Relaxed point defects in ZrSiO4 (I41/amd)

Each is one defect in a periodic cell, named by the atoms that it adds and removes. Nearby atoms may have rearranged, and its site needn't be the most stable one. Unless it was free, the lattice is the bulk crystal's, which may come from another functional.

One interstitial F atom (FO64Si16Zr16, charge +2, atomic moments summing to 0.9 μB), loosely relaxed in r2SCAN:
97
Lattice="6.6236 -6.6236 5.9887 6.6236 6.6236 5.9887 -6.6236 -6.6236 5.9887" pbc="T T T"
O -1.221 -1.722 2.735
O 1.217 -1.704 2.732
Si -0.001 -1.66 3.804
Zr 3.322 1.667 3.77
O 3.35 -2.87 4.191
O 3.33 -0.426 4.173
O -0.008 -0.414 4.829
O 0.004 -2.882 4.858
Zr -0.004 -4.977 5.288
Si 3.33 -1.641 5.251
O -4.602 -4.973 5.692
O -2.135 -4.977 5.68
O 2.128 -4.975 5.685
O 4.596 -4.964 5.69
O 2.097 1.657 5.699
O 4.546 1.652 5.694
O 2.104 -1.629 6.307
O 4.551 -1.635 6.33
Zr 0.003 -1.67 6.695
Si -3.354 -4.966 6.754
Si 3.352 -4.966 6.755
Zr 6.624 -1.608 6.777
Si 3.32 1.658 6.765
Zr 6.619 4.752 6.935
O -0.019 -3.769 7.145
O 6.627 -3.786 7.143
O 0.002 -6.192 7.18
O 6.624 0.403 7.201
O 6.626 2.783 7.208
F 6.582 -6.256 7.603
O -3.368 -6.181 7.831
O 3.368 -6.18 7.834
O -3.349 -3.742 7.82
O 3.355 -3.742 7.819
O 3.3 0.442 7.846
O 3.352 2.886 7.829
Si -0.004 -4.969 8.239
Zr 3.338 -1.663 8.235
Zr -3.297 -8.272 8.257
Zr 3.293 -8.273 8.263
Si 6.624 1.581 8.304
Si 6.617 -4.812 8.37
O 1.246 -1.899 8.575
O -1.233 -1.834 8.611
O -1.221 -8.229 8.651
O 1.217 -8.236 8.654
O 5.41 -1.667 8.687
O 7.838 -1.665 8.686
O -1.215 -4.927 9.322
O 1.211 -4.918 9.317
O 7.853 -4.876 9.37
O 5.389 -4.847 9.382
O 5.402 1.626 9.353
O 7.845 1.627 9.356
Si 0.019 -1.973 9.577
Si -0.003 -8.159 9.702
Zr 3.298 -4.954 9.764
Si 6.625 -1.653 9.765
Zr 3.32 1.668 9.75
Zr 9.926 1.665 9.752
O 0.133 -0.357 10.136
O 3.28 -9.493 10.183
O 3.297 -7.049 10.168
O 3.285 -2.87 10.186
O 9.959 -2.872 10.186
O 3.211 -0.435 10.17
O 10.022 -0.435 10.178
O -0.015 -9.343 10.816
O 0.006 -6.984 10.804
O 6.631 -2.863 10.838
O 6.623 -0.43 10.828
O -0.007 -2.838 10.899
Zr 0.005 -11.285 11.116
Si 3.298 -8.264 11.245
Zr 0 -4.993 11.25
Zr 6.621 -4.946 11.29
Si 9.97 -1.652 11.257
Si 3.268 -1.649 11.254
O -0.038 -0.215 11.469
O 2.076 -4.967 11.684
O 4.525 -4.979 11.693
O 2.073 -8.265 12.319
O 4.521 -8.256 12.309
O 2.038 -1.653 12.336
O 11.195 -1.661 12.344
O 4.499 -1.633 12.313
O 8.741 -1.638 12.319
Zr 6.62 -1.644 12.715
Si 3.302 -4.967 12.756
O 6.605 -3.731 13.132
O 6.643 -6.204 13.226
O 3.312 -6.184 13.836
O 3.28 -3.74 13.821
Zr 3.29 -8.285 14.232
Si 6.628 -4.926 14.217
O 5.411 -4.859 15.298
O 7.848 -4.785 15.284

One interstitial F atom (FO168Si42Zr42, charge -1), loosely relaxed in r2SCAN:
253
Lattice="-13.2472 0 5.9887 -6.6236 -13.2472 0 3.3118 3.3118 14.9718" pbc="T T T"
O -4.531 -8.302 0.316
Si -3.314 -4.98 0.752
O -7.093 -12.856 1.175
O -6.603 -10.411 1.157
O -9.949 -12.819 1.804
O -3.313 -6.207 1.816
O -3.327 -3.764 1.828
Si -6.555 -11.674 2.224
Si -6.624 -4.981 2.242
Zr -3.31 -1.662 2.243
O -7.841 -8.289 2.667
O -5.406 -8.301 2.676
O -5.404 -1.654 2.667
O -1.238 -1.725 2.696
O -12.01 -11.59 3.315
O -7.824 -11.58 3.323
O -7.845 -4.968 3.314
O -5.406 -4.978 3.316
O -5.47 -11.498 3.488
Zr -9.901 -11.595 3.737
Si -6.628 -8.281 3.748
Zr -9.935 -4.969 3.742
Zr -3.315 -4.977 3.737
Si -6.619 -1.657 3.744
O -9.933 -9.496 4.167
O -9.935 -7.059 4.168
O -3.314 -7.067 4.164
O -9.963 -2.883 4.165
O -3.328 -2.886 4.172
O -3.306 -0.443 4.161
O -13.249 -9.491 4.818
O -13.25 -7.053 4.816
O -6.624 -7.046 4.806
O -6.606 -2.881 4.809
O -6.625 -0.44 4.819
O -0.022 -0.447 4.828
O -6.657 -9.464 4.857
Zr -13.283 -11.59 5.246
Zr -6.636 -11.574 5.245
Si -9.938 -8.279 5.24
Zr -13.246 -4.956 5.248
Zr -6.621 -4.965 5.238
Si -9.929 -1.66 5.236
Si -3.313 -1.66 5.236
O -17.709 -11.489 5.489
O -15.357 -11.583 5.661
O -11.171 -11.591 5.667
O -8.731 -11.588 5.666
O -11.154 -4.967 5.666
O -8.715 -4.963 5.663
O -4.529 -4.976 5.662
O -2.09 -4.967 5.663
O -15.342 -8.29 6.316
O -11.159 -8.278 6.312
O -8.725 -8.267 6.321
O -4.53 -8.281 6.314
O -8.695 -1.72 6.288
O -4.529 -1.651 6.313
O -2.093 -1.666 6.31
O -11.14 -1.599 6.323
Si -9.953 -11.588 6.734
Zr -13.251 -8.281 6.737
Zr -6.629 -8.278 6.738
Si -9.933 -4.958 6.739
Si -3.31 -4.967 6.734
Zr -6.622 -1.654 6.739
Zr -13.274 -1.617 6.748
Si -16.629 -11.671 6.757
O -13.252 -10.369 7.166
O -6.629 -10.363 7.181
O -13.251 -6.184 7.163
O -6.627 -6.187 7.162
O -6.607 -3.751 7.156
O -13.242 -3.741 7.161
O -6.609 0.433 7.179
O -0.003 0.43 7.179
F -18.22 -12.315 7.476
O -16.584 -10.411 7.824
O -9.938 -10.369 7.811
O -9.936 -6.18 7.811
O -3.31 -6.186 7.806
O -9.939 -3.739 7.81
O -3.313 -3.747 7.807
O -9.477 0.395 7.812
O -3.308 0.44 7.811
Si -13.25 -11.587 8.243
Zr -16.563 -8.32 8.23
Zr -9.936 -8.275 8.234
Zr -3.315 -8.281 8.232
Si -13.249 -4.96 8.233
Si -6.621 -4.965 8.232
Zr -3.307 -1.652 8.231
Zr -9.907 -1.617 8.226
Si 0.002 1.656 8.239
O -12.04 -1.596 8.649
O -14.468 -8.285 8.662
O -12.029 -8.274 8.659
O -7.848 -8.275 8.663
O -5.408 -8.277 8.657
O -7.824 -1.71 8.663
O -5.388 -1.656 8.665
O -1.218 -1.659 8.661
O -12.012 -11.59 9.303
O -14.468 -4.965 9.307
O -12.029 -4.965 9.306
O -7.841 -4.96 9.305
O -5.403 -4.966 9.306
O -1.216 1.657 9.315
O 1.224 1.654 9.312
O -14.429 -11.531 9.36
Zr -16.548 -11.591 9.741
Zr -9.931 -11.587 9.731
Si -13.247 -8.276 9.733
Si -6.625 -8.279 9.731
Zr -9.937 -4.954 9.725
Zr -3.31 -4.968 9.727
Si -13.251 -1.659 9.735
Si -6.61 -1.665 9.733
Si 0.002 -1.655 9.732
O -3.326 -7.058 10.143
O -16.547 -9.504 10.164
O -9.936 -9.493 10.156
O -9.937 -7.052 10.156
O -9.943 -2.865 10.155
O -3.309 -2.875 10.156
O -9.953 -0.427 10.158
O -3.305 -0.434 10.158
O -13.23 -9.485 10.817
O -6.624 -9.499 10.804
O -13.25 -7.053 10.802
O -6.625 -7.058 10.801
O -13.215 -2.88 10.807
O -6.607 -2.875 10.815
O -6.623 -0.438 10.799
O 0.002 -0.434 10.802
Zr -13.24 -11.583 11.225
Si -16.558 -8.28 11.229
Si -9.938 -8.273 11.227
Si -3.318 -8.278 11.218
Zr -13.246 -4.964 11.228
Zr -6.625 -4.967 11.228
Si -9.941 -1.65 11.229
Si -3.309 -1.655 11.228
Zr 0.002 1.657 11.23
O -8.717 -4.957 11.649
O -4.532 -4.966 11.65
O -2.093 -4.968 11.65
O -17.773 -11.597 11.688
O -15.333 -11.595 11.659
O -11.154 -4.964 11.653
O -4.526 1.655 11.653
O -2.088 1.661 11.657
O 2.095 1.664 11.663
O -15.338 -8.277 12.301
O -11.156 -8.272 12.3
O -8.719 -8.277 12.3
O -4.535 -8.277 12.295
O -4.529 -1.656 12.301
O -2.091 -1.659 12.302
O -11.152 -1.65 12.311
O -8.715 -1.649 12.296
Zr -13.246 -8.277 12.727
Zr -6.629 -8.274 12.73
Si -9.934 -4.964 12.725
Si -3.313 -4.968 12.722
Zr -6.622 -1.653 12.727
Zr 0 -1.655 12.727
Zr -13.247 -1.646 12.724
Si -9.927 1.653 12.736
Si -3.309 1.654 12.728
O -6.643 -6.174 13.136
O -13.247 -3.744 13.15
O -0.016 0.434 13.14
O -13.244 -10.371 13.154
O -6.62 -10.375 13.158
O -13.246 -6.184 13.15
O -6.622 -3.742 13.155
O -6.621 0.435 13.151
O -16.543 -10.373 13.807
O -9.939 -10.373 13.799
O -9.933 -6.184 13.796
O -3.325 -6.19 13.789
O -3.309 -3.754 13.799
O -9.931 -3.745 13.798
O -9.916 0.436 13.813
O -3.312 0.432 13.797
Zr -9.937 -8.281 14.223
Zr -3.322 -8.278 14.213
Si -13.246 -4.963 14.221
Si -6.624 -4.967 14.222
Zr -9.934 -1.652 14.228
Zr -3.31 -1.666 14.227
Si -0.011 1.644 14.222
Si -6.621 1.655 14.224
O -14.469 -8.278 14.645
O -12.029 -8.278 14.641
O -5.441 -8.22 14.594
O -7.842 -1.657 14.648
O -5.403 -1.658 14.648
O -1.22 -1.659 14.648
O -7.857 -8.282 14.651
O -12.023 -1.657 14.652
O -14.467 -4.963 15.292
O -12.024 -4.961 15.291
O -7.842 -4.968 15.297
O -5.403 -4.976 15.292
O -5.401 1.65 15.295
O -1.233 1.65 15.29
O 1.202 1.596 15.293
O -7.839 1.654 15.297
Si -13.247 -8.28 15.717
Si -6.619 -8.28 15.712
Zr -9.934 -4.968 15.721
Zr -3.309 -5.009 15.725
Si -6.622 -1.658 15.722
Zr -9.931 1.66 15.723
Zr -3.313 1.652 15.722
O -16.577 -9.497 16.134
O -9.936 -9.5 16.144
O -9.93 -7.059 16.142
O -9.931 -2.874 16.146
O -3.31 -2.893 16.145
O -3.311 -0.447 16.143
O -9.935 -0.435 16.152
O -13.241 -9.506 16.777
O -13.241 -7.051 16.774
O -6.617 -7.062 16.788
O -13.245 -2.872 16.796
O -6.622 -2.88 16.791
O -6.624 -0.438 16.792
Si -9.915 -8.28 17.22
Zr -13.242 -4.967 17.215
Zr -6.62 -4.977 17.219
Si -9.935 -1.656 17.221
Zr -6.621 1.662 17.219
O -11.145 -4.954 17.634
O -8.712 -4.967 17.644
O -4.527 1.645 17.642
O -8.715 1.661 17.637
O -15.342 -8.282 18.255
O -11.136 -8.275 18.288
O -11.155 -1.651 18.293
O -8.715 -1.658 18.293
Zr -13.231 -8.264 18.708
Si -9.933 -4.962 18.716
Si -9.926 1.661 18.717
O -13.21 -6.151 19.095
O -13.249 -3.734 19.15
O -6.602 2.863 19.126
O -9.926 0.445 19.79
O -9.914 2.885 19.788
Si -13.243 -4.97 20.206
O -12.029 -1.652 20.64

One interstitial F atom (FO168Si42Zr42, charge +1), relaxed in r2SCAN:
253
Lattice="-13.2472 0 5.9887 -6.6236 -13.2472 0 3.3118 3.3118 14.9718" pbc="T T T"
O -4.544 -8.285 0.318
Si -3.316 -4.972 0.751
O -6.617 -10.424 1.121
F -6.533 -12.86 1.548
O -9.883 -12.807 1.808
O -3.321 -6.198 1.816
O -3.33 -3.765 1.841
Si -6.629 -4.957 2.249
Zr -3.338 -1.665 2.261
Si -6.608 -11.436 2.354
O -7.839 -8.3 2.667
O -5.414 -8.302 2.667
O -5.41 -1.651 2.675
O -1.215 -1.689 2.7
O -12.031 -11.602 3.319
O -7.852 -11.518 3.347
O -7.848 -4.963 3.319
O -5.412 -4.964 3.321
O -5.384 -11.476 3.373
Zr -9.936 -4.963 3.739
Zr -3.324 -4.97 3.744
Si -6.631 -1.658 3.745
Zr -9.955 -11.582 3.75
Si -6.627 -8.276 3.752
O -9.939 -9.495 4.174
O -9.938 -7.056 4.166
O -3.321 -7.061 4.162
O -9.961 -2.875 4.177
O -3.319 -2.871 4.173
O -3.309 -0.431 4.165
O -13.254 -9.513 4.811
O -6.633 -9.487 4.838
O -13.251 -7.075 4.805
O -6.627 -7.052 4.812
O -6.636 -2.875 4.817
O -6.639 -0.438 4.815
O 0.009 -0.417 4.811
Zr -13.259 -11.602 5.244
Si -9.937 -8.273 5.244
Zr -13.253 -5.018 5.22
Zr -6.632 -4.966 5.241
Si -9.975 -1.643 5.238
Si -3.317 -1.649 5.244
Zr -6.623 -11.577 5.293
O -17.827 -11.618 5.671
O -15.37 -11.603 5.657
O -11.164 -11.591 5.666
O -8.723 -11.59 5.672
O -11.172 -4.972 5.662
O -8.728 -4.966 5.661
O -4.539 -4.959 5.66
O -2.097 -4.96 5.658
O -15.346 -8.285 6.313
O -11.159 -8.279 6.313
O -8.718 -8.269 6.318
O -4.531 -8.281 6.31
O -11.207 -1.624 6.318
O -8.753 -1.642 6.313
O -4.541 -1.647 6.31
O -2.095 -1.644 6.315
Si -16.587 -11.595 6.733
Si -9.944 -11.587 6.74
Zr -13.249 -8.309 6.735
Zr -6.626 -8.272 6.745
Si -9.947 -4.968 6.733
Si -3.317 -4.958 6.728
Zr -6.637 -1.661 6.732
Zr -13.276 -1.828 6.846
O -13.254 -10.387 7.157
O -6.623 -10.373 7.173
O -13.25 -6.234 7.157
O -6.627 -6.187 7.16
O -13.259 -3.83 7.157
O -6.639 -3.748 7.158
O -6.634 0.427 7.157
O 0.002 0.44 7.174
O -16.57 -10.371 7.799
O -9.938 -10.367 7.811
O -9.942 -6.184 7.809
O -3.313 -6.18 7.792
O -9.957 -3.743 7.801
O -3.315 -3.74 7.805
O -9.978 0.441 7.817
O -3.316 0.442 7.812
Si -13.245 -11.604 8.232
Zr -16.556 -8.282 8.233
Zr -9.935 -8.276 8.237
Zr -3.306 -8.271 8.215
Si -6.631 -4.967 8.231
Zr -9.933 -1.656 8.237
Zr -3.319 -1.646 8.233
Si -13.253 -5.044 8.25
Si 0.005 1.657 8.252
O -14.468 -8.293 8.657
O -12.027 -8.292 8.657
O -7.838 -8.283 8.665
O -5.399 -8.298 8.659
O -12.037 -1.72 8.682
O -7.851 -1.658 8.653
O -5.413 -1.659 8.651
O -1.223 -1.651 8.662
O -14.465 -11.598 9.301
O -12.025 -11.597 9.302
O -14.475 -4.996 9.309
O -12.033 -4.991 9.31
O -7.85 -4.969 9.303
O -5.41 -4.963 9.3
O -1.213 1.659 9.32
O 1.229 1.661 9.315
Zr -16.534 -11.585 9.74
Zr -9.929 -11.584 9.73
Si -13.247 -8.289 9.729
Si -6.615 -8.286 9.736
Zr -9.936 -4.968 9.731
Zr -3.318 -4.951 9.711
Si -6.628 -1.659 9.727
Si -0.001 -1.654 9.734
Si -13.246 -1.665 9.771
O -3.353 -7.047 10.103
O -3.315 -2.863 10.149
O -16.548 -9.498 10.155
O -9.926 -9.496 10.156
O -9.93 -7.058 10.155
O -9.932 -2.875 10.154
O -9.95 -0.436 10.152
O -3.312 -0.426 10.151
O -13.245 -9.506 10.801
O -6.609 -9.501 10.82
O -13.247 -7.068 10.801
O -6.614 -7.064 10.806
O -13.255 -2.88 10.835
O -6.63 -2.877 10.8
O -6.628 -0.437 10.795
O 0.007 -0.433 10.806
Si -16.558 -8.277 11.226
Si -9.928 -8.276 11.227
Si -3.291 -8.248 11.182
Zr -13.251 -4.979 11.24
Zr -6.629 -4.967 11.223
Si -9.939 -1.656 11.228
Si -3.313 -1.644 11.223
Zr -6.606 1.652 11.222
Zr 0.01 1.656 11.243
O -15.327 -11.591 11.648
O -8.718 -4.969 11.649
O -4.535 -4.939 11.639
O -2.094 -4.944 11.644
O -4.515 1.663 11.644
O -17.771 -11.595 11.664
O -11.157 -4.967 11.651
O -2.074 1.666 11.66
O -15.337 -8.276 12.297
O -11.146 -8.275 12.299
O -8.706 -8.278 12.301
O -4.503 -8.269 12.278
O -11.16 -1.657 12.3
O -8.717 -1.653 12.297
O -4.532 -1.646 12.295
O -2.092 -1.643 12.296
Zr -13.239 -8.282 12.719
Zr -6.627 -8.276 12.733
Si -9.936 -4.97 12.722
Si -3.317 -4.905 12.705
Zr -13.251 -1.662 12.743
Zr -6.623 -1.658 12.718
Zr -0.008 -1.658 12.726
Si -9.92 1.656 12.72
Si -3.3 1.668 12.722
O -13.223 -10.37 13.132
O -13.244 -6.188 13.146
O -6.622 -6.182 13.14
O -6.624 -3.747 13.147
O -6.6 0.435 13.134
O -6.586 -10.372 13.186
O -13.253 -3.751 13.157
O 0.015 0.436 13.156
O -16.548 -10.372 13.793
O -9.928 -10.363 13.795
O -9.933 -6.189 13.795
O -3.34 -6.119 13.791
O -9.934 -3.752 13.795
O -3.309 -3.709 13.797
O -9.921 0.435 13.791
O -3.307 0.448 13.794
Zr -3.3 -8.154 14.084
Zr -9.93 -8.278 14.222
Si -13.248 -4.972 14.225
Si -6.623 -4.967 14.22
Zr -9.936 -1.668 14.215
Zr -3.314 -1.629 14.218
Si 0.01 1.641 14.245
Si -6.601 1.658 14.2
O 2.776 3.001 14.327
O -14.461 -8.266 14.638
O -12.02 -8.292 14.64
O -7.832 -8.283 14.649
O -5.389 -8.181 14.648
O -12.034 -1.662 14.643
O -7.842 -1.653 14.644
O -5.401 -1.662 14.64
O -1.219 -1.649 14.645
O -14.469 -4.976 15.295
O -12.026 -4.966 15.293
O -7.841 -4.973 15.293
O -5.401 -4.964 15.295
O -7.824 1.663 15.256
O -5.391 1.659 15.285
O -1.229 1.662 15.298
O 1.18 1.546 15.382
Si -13.241 -8.277 15.709
Si -6.608 -8.26 15.719
Zr -9.935 -4.976 15.714
Zr -3.318 -4.925 15.722
Si -6.619 -1.662 15.713
Zr -9.915 1.639 15.674
Zr -3.306 1.662 15.714
O -9.935 -9.502 16.145
O -9.932 -7.063 16.143
O -9.935 -2.892 16.141
O -9.972 -0.461 16.113
O -3.313 -0.43 16.144
O -16.5 -9.508 16.156
O -3.315 -2.869 16.151
O -13.269 -9.496 16.787
O -13.206 -7.055 16.778
O -6.64 -7.055 16.808
O -13.246 -2.873 16.795
O -6.626 -2.879 16.79
O -6.594 -0.445 16.787
Si -9.935 -8.282 17.215
Zr -13.246 -4.969 17.212
Zr -6.632 -4.965 17.219
Si -9.944 -1.667 17.201
Zr -6.594 1.644 17.188
O -8.673 1.431 17.52
O -11.158 -4.976 17.638
O -8.717 -4.978 17.64
O -11.128 1.642 17.642
O -4.53 1.65 17.638
O -15.313 -8.065 18.223
O -11.155 -8.284 18.288
O -11.152 -1.654 18.292
O -8.726 -1.647 18.28
Si -9.85 1.526 18.605
Zr -13.235 -8.274 18.694
Si -9.939 -4.985 18.706
O -13.249 -6.19 19.14
O -13.248 -3.747 19.14
O -6.641 2.874 19.115
O -9.39 2.973 19.308
O -9.929 0.471 19.817
Si -13.251 -4.969 20.211
O -12.025 -1.658 20.642

One interstitial F atom (FO168Si42Zr42, charge +3), loosely relaxed in r2SCAN:
253
Lattice="-13.2472 0 5.9887 -6.6236 -13.2472 0 3.3118 3.3118 14.9718" pbc="T T T"
O -4.529 -8.296 0.32
Si -3.305 -5.024 0.74
O -6.61 -10.401 1.13
O -9.562 -12.999 1.396
F -6.399 -12.788 1.371
O -3.309 -6.219 1.828
O -3.284 -3.781 1.811
Si -6.584 -11.441 2.338
Si -6.614 -4.959 2.253
Zr -3.398 -1.831 2.35
O -1.214 -1.67 2.601
O -7.843 -8.307 2.665
O -5.409 -8.304 2.665
O -5.417 -1.654 2.699
O -11.947 -11.673 3.297
O -7.856 -11.608 3.294
O -7.833 -4.965 3.324
O -5.384 -4.958 3.314
Si -6.624 -8.286 3.747
Zr -9.924 -4.956 3.749
Zr -3.305 -5.041 3.773
Si -6.654 -1.657 3.763
Zr -9.92 -11.509 3.881
O -3.301 -0.433 4.089
O -9.924 -9.472 4.189
O -3.311 -7.089 4.168
O -9.931 -7.048 4.159
O -9.926 -2.87 4.18
O -3.32 -2.878 4.186
O -13.216 -9.533 4.806
O -6.643 -9.512 4.816
O -13.243 -7.09 4.809
O -6.617 -7.062 4.809
O -6.627 -2.88 4.821
O -6.632 -0.436 4.825
O 0 -0.423 4.779
Zr -13.239 -5.025 5.219
Zr -6.619 -4.972 5.246
Si -9.891 -1.652 5.245
Si -3.3 -1.616 5.237
Zr -13.247 -11.609 5.26
Zr -6.581 -11.595 5.288
Si -9.929 -8.24 5.258
O -17.786 -11.616 5.665
O -15.336 -11.605 5.661
O -11.131 -11.578 5.691
O -8.707 -11.582 5.689
O -11.156 -4.962 5.672
O -8.715 -4.965 5.666
O -4.521 -4.979 5.659
O -2.09 -4.979 5.656
O -15.332 -8.303 6.31
O -11.152 -8.266 6.318
O -8.708 -8.258 6.319
O -4.53 -8.298 6.307
O -11.118 -1.661 6.327
O -8.69 -1.652 6.329
O -4.521 -1.611 6.295
O -2.077 -1.613 6.291
Si -16.555 -11.608 6.736
Zr -13.239 -8.306 6.741
Zr -6.618 -8.275 6.739
Si -9.931 -4.964 6.743
Si -3.304 -4.967 6.738
Zr -6.596 -1.663 6.748
Si -9.918 -11.581 6.782
Zr -13.098 -1.804 6.767
O -13.242 -10.387 7.162
O -6.607 -10.379 7.165
O -13.247 -6.213 7.153
O -6.617 -6.187 7.157
O -13.244 -3.79 7.162
O -6.61 -3.749 7.16
O -6.611 0.433 7.166
O 0.017 0.432 7.16
O -16.554 -10.389 7.804
O -9.921 -10.358 7.832
O -9.932 -6.181 7.816
O -3.304 -6.185 7.806
O -9.934 -3.739 7.811
O -3.301 -3.736 7.796
O -9.948 0.423 7.814
O -3.297 0.44 7.83
Si -13.23 -11.599 8.243
Zr -16.549 -8.314 8.233
Zr -9.929 -8.27 8.246
Zr -3.3 -8.282 8.221
Si -13.245 -5.019 8.247
Si -6.614 -4.969 8.233
Zr -3.292 -1.649 8.24
Si 0.013 1.649 8.236
Zr -9.878 -1.663 8.268
O -5.39 -8.28 8.648
O -1.205 -1.664 8.649
O -14.463 -8.294 8.659
O -12.025 -8.288 8.66
O -7.834 -8.281 8.653
O -12.024 -1.689 8.651
O -7.816 -1.652 8.668
O -5.382 -1.654 8.656
O -14.454 -11.6 9.309
O -12.013 -11.59 9.312
O -14.475 -4.986 9.299
O -12.025 -4.979 9.308
O -7.835 -4.963 9.305
O -5.395 -4.965 9.304
O 1.226 1.649 9.318
O -1.205 1.652 9.31
O -18.622 -11.505 9.357
Zr -16.517 -11.598 9.748
Zr -9.931 -11.586 9.745
Si -13.243 -8.289 9.734
Si -6.61 -8.28 9.712
Zr -9.924 -4.971 9.736
Zr -3.302 -4.959 9.717
Si -13.265 -1.66 9.718
Si 0.013 -1.665 9.724
Si -6.592 -1.648 9.74
O -3.295 -7.052 10.139
O -16.543 -9.517 10.155
O -9.928 -9.497 10.165
O -9.934 -7.058 10.158
O -9.917 -2.874 10.158
O -3.303 -2.868 10.15
O -9.928 -0.442 10.158
O -3.298 -0.43 10.161
O -13.242 -9.504 10.811
O -6.608 -9.493 10.798
O -13.247 -7.064 10.802
O -6.611 -7.061 10.79
O -13.274 -2.876 10.788
O -6.607 -2.867 10.809
O -6.603 -0.43 10.809
O 0.015 -0.447 10.8
Si -16.553 -8.307 11.234
Si -9.936 -8.276 11.23
Si -3.291 -8.278 11.187
Zr -13.235 -4.976 11.232
Zr -6.616 -4.945 11.216
Si -9.926 -1.659 11.238
Si -3.305 -1.652 11.229
Zr 0.002 1.645 11.19
Zr -6.612 1.656 11.239
O -8.706 -4.965 11.649
O -4.523 -4.95 11.646
O -2.076 -4.94 11.64
O -17.758 -11.611 11.671
O -15.327 -11.601 11.658
O -11.146 -4.962 11.654
O -4.527 1.662 11.658
O -2.08 1.659 11.663
O 2.071 1.686 11.71
O -15.335 -8.288 12.304
O -11.149 -8.279 12.309
O -8.71 -8.27 12.298
O -4.501 -8.289 12.275
O -11.153 -1.661 12.297
O -8.708 -1.655 12.308
O -4.521 -1.65 12.307
O -2.085 -1.663 12.304
Zr -13.245 -8.283 12.724
Zr -6.63 -8.239 12.654
Si -9.924 -4.966 12.725
Si -3.297 -4.918 12.701
Zr -13.234 -1.668 12.721
Zr 0 -1.704 12.71
Zr -6.617 -1.647 12.731
Si -9.915 1.645 12.743
Si -3.312 1.664 12.725
O -13.235 -6.191 13.144
O -6.633 -6.171 13.118
O -13.241 -3.753 13.142
O -0.058 0.399 13.137
O -13.252 -10.371 13.16
O -6.687 -10.354 13.161
O -6.609 -3.736 13.16
O -6.628 0.437 13.16
O -16.546 -10.38 13.807
O -9.92 -10.371 13.807
O -9.925 -6.189 13.799
O -3.271 -6.149 13.766
O -9.915 -3.753 13.805
O -3.31 -3.73 13.807
O -9.92 0.429 13.817
O -3.306 0.448 13.804
Zr -3.252 -8.174 14.096
Si -0.225 1.63 14.119
Zr -9.945 -8.272 14.219
Si -13.237 -4.972 14.217
Si -6.613 -4.965 14.212
Zr -9.925 -1.66 14.229
Zr -3.31 -1.639 14.22
Si -6.646 1.656 14.228
O -14.455 -8.281 14.648
O -7.819 -8.258 14.625
O -5.338 -8.039 14.581
O -12.015 -1.667 14.643
O -12.012 -8.289 14.653
O -7.836 -1.656 14.656
O -1.217 -1.678 14.654
O -5.392 -1.644 14.658
O 1.152 1.596 15.219
O -14.454 -4.972 15.291
O -12.016 -4.974 15.291
O -7.817 -5.005 15.307
O -5.395 -5.008 15.295
O -1.246 1.617 15.345
O -7.85 1.652 15.32
O -5.425 1.655 15.302
O 1.395 3.017 15.422
Si -6.569 -8.135 15.598
Si -13.237 -8.287 15.718
Zr -9.929 -4.973 15.717
Zr -3.299 -4.929 15.721
Si -6.617 -1.649 15.723
Zr -9.933 1.652 15.733
Zr -3.379 1.655 15.721
O -16.539 -9.506 16.131
O -9.899 -9.514 16.145
O -9.892 -7.072 16.15
O -9.919 -2.882 16.151
O -3.31 -2.871 16.154
O -9.932 -0.431 16.165
O -3.301 -0.427 16.154
O -13.23 -9.502 16.801
O -13.222 -7.071 16.795
O -13.234 -2.884 16.791
O -6.608 -2.88 16.79
O -6.624 -0.438 16.807
O -6.633 -7.188 16.871
Si -9.883 -8.295 17.218
Zr -13.236 -4.98 17.204
Zr -6.62 -4.939 17.212
Si -9.928 -1.661 17.22
Zr -6.65 1.653 17.231
O -11.141 -4.99 17.637
O -8.693 -4.988 17.644
O -4.545 1.658 17.645
O -8.73 1.692 17.692
O -15.321 -8.268 18.268
O -11.101 -8.285 18.296
O -11.146 -1.666 18.299
O -8.71 -1.666 18.3
Zr -13.195 -8.284 18.697
Si -9.922 -4.999 18.708
Si -9.95 1.683 18.762
O -13.246 -6.211 19.138
O -13.235 -3.77 19.139
O -6.61 2.881 19.153
O -9.934 0.441 19.826
O -9.938 2.878 19.901
Si -13.24 -4.992 20.211
O -12.018 -1.663 20.639
